Relaxed structures from a DFT study of gaseous WO2H; name: hydridodioxotungsten

They can include metastable forms and fragments. An ion may have rearranged or come apart. Learned potentials proposed many of the starting structures.

The neutral form of W(O)2H (1 H, 2 O and 1 W atoms, doublet), relaxed in ωB97X-D3(BJ):
4
pbc="F F F"
W -0.07 0.131 0.382
O 1.608 0.019 0.179
O -0.732 1.27 -0.682
H -0.806 -1.421 0.122

The cation of W(O)2H (1 H, 2 O and 1 W atoms, charge +1, singlet), relaxed in ωB97X-D3(BJ):
4
pbc="F F F"
W -0.142 0.269 0.521
O 1.464 -0.06 0.265
O -0.605 1.047 -0.869
H -0.717 -1.255 0.084

The anion of W(O)2H (1 H, 2 O and 1 W atoms, charge -1, singlet), relaxed in ωB97X-D3(BJ):
4
pbc="F F F"
W 0.008 0.015 -0.002
O 1.709 0.08 0.358
O -0.832 1.443 -0.531
H -0.885 -1.538 0.175
